Relaxed point defects in TeS (P3121)

Each is one defect in a periodic cell, named by the atoms that it adds and removes. Nearby atoms may have rearranged, and its site needn't be the most stable one. Unless it was free, the lattice is the bulk crystal's, which may come from another functional.

S in place of one Te atom (S28Te26, charge -1, atomic moments summing to 0.6 μB), relaxed in r2SCAN+rVV10:
54
Lattice="6.5736 -3.7953 -10.3203 0 7.5905 -10.3203 6.5736 3.7953 10.3203" pbc="T T T"
S 5.966 4.318 -18.794
S 7.786 2.966 -15.865
S 5.873 3.18 -15.299
Te 5.807 5.022 -13.647
S 5.105 0.207 -12.23
S 7.308 3.886 -12.068
Te 8.04 -0.988 -10.279
Te 5.972 2.78 -10.333
Te 12.534 6.548 -10.307
Te 3.783 6.58 -10.327
Te 8.179 6.632 -10.315
S 3.957 0.652 -8.679
S 10.545 4.396 -8.695
S 8.457 0.761 -8.576
S 1.789 4.517 -8.625
S 6.141 4.518 -8.599
S 3.875 8.18 -8.528
Te 10.38 7.633 -7.125
Te 5.808 7.675 -6.995
Te 10.002 -0.076 -6.865
Te 5.61 0.012 -6.949
Te 3.423 3.763 -6.945
Te 7.782 3.828 -6.894
Te 12.087 3.783 -6.889
S 8.326 -0.765 -5.219
S 4.051 -0.66 -5.176
S 6.191 3.083 -5.166
S 10.432 3.057 -5.212
S 1.847 3.151 -5.197
S 4.369 6.795 -5.246
S 8.28 7.126 -5.241
Te 10.06 4.844 -3.56
Te 1.769 5.056 -3.609
Te 8.119 0.959 -3.488
Te 3.897 8.486 -3.531
Te 3.716 1.146 -3.445
Te 5.983 4.783 -3.381
Te 8.188 8.676 -3.43
S 9.566 -0.109 -1.813
S 5.284 7.548 -1.758
S 0.702 0.188 -1.667
S 5.158 0.175 -1.697
S 2.957 3.57 -1.685
S 9.54 7.461 -1.73
S 7.336 3.651 -1.631
Te 10.435 2.782 -0.148
Te 3.829 6.417 -0.09
Te 8.108 6.541 0.016
Te 5.932 2.694 0.131
S 8.648 0.844 1.605
S 6.183 4.493 1.81
Te 7.83 3.811 3.497
S 6.214 3.118 5.22
Te 5.885 4.919 6.864
